Relaxed point defects in Ba4Pt (P2/m)

Each is one defect in a periodic cell, named by the atoms that it adds and removes. Nearby atoms may have rearranged, and its site needn't be the most stable one. Unless it was free, the lattice is the bulk crystal's, which may come from another functional.

One Pt vacancy (Ba40Pt9, net moment 3.8 μB), relaxed in r2SCAN+rVV10:
49
Lattice="6.9945 0 7.0822 14.9763 0 -0.8366 0 23.3875 0" pbc="T T T"
Pt 7.488 0 -0.418
Pt 7.488 4.684 -0.418
Pt 7.488 9.355 -0.418
Pt 7.488 14.033 -0.418
Pt 7.488 18.704 -0.418
Pt 0 4.658 0
Pt 0 9.355 0
Pt 0 14.032 0
Pt 0 18.73 0
Ba 9.049 2.335 0.949
Ba 9.049 21.053 0.949
Ba 9.044 7.022 0.962
Ba 9.042 11.694 0.96
Ba 9.044 16.366 0.962
Ba 1.626 2.43 1.426
Ba 12.897 4.671 1.427
Ba 1.559 7.013 1.373
Ba 12.898 9.354 1.419
Ba 1.555 11.694 1.374
Ba 12.898 14.033 1.419
Ba 1.559 16.375 1.373
Ba 12.897 18.717 1.427
Ba 1.626 20.958 1.426
Ba 12.894 0 1.49
Ba 5.368 0 1.827
Ba 5.402 4.702 1.831
Ba 5.402 9.362 1.84
Ba 5.402 14.026 1.84
Ba 5.402 18.686 1.831
Ba 16.603 0 4.418
Ba 16.569 4.702 4.415
Ba 16.568 9.362 4.406
Ba 16.568 14.026 4.406
Ba 16.569 18.686 4.415
Ba 9.076 0 4.756
Ba 20.345 2.43 4.82
Ba 9.074 4.671 4.818
Ba 9.073 9.354 4.826
Ba 9.073 14.033 4.826
Ba 9.074 18.717 4.818
Ba 20.345 20.958 4.82
Ba 20.411 7.013 4.873
Ba 20.416 11.694 4.872
Ba 20.411 16.375 4.873
Ba 12.922 2.335 5.297
Ba 12.927 7.022 5.283
Ba 12.929 11.694 5.286
Ba 12.927 16.366 5.283
Ba 12.922 21.053 5.297
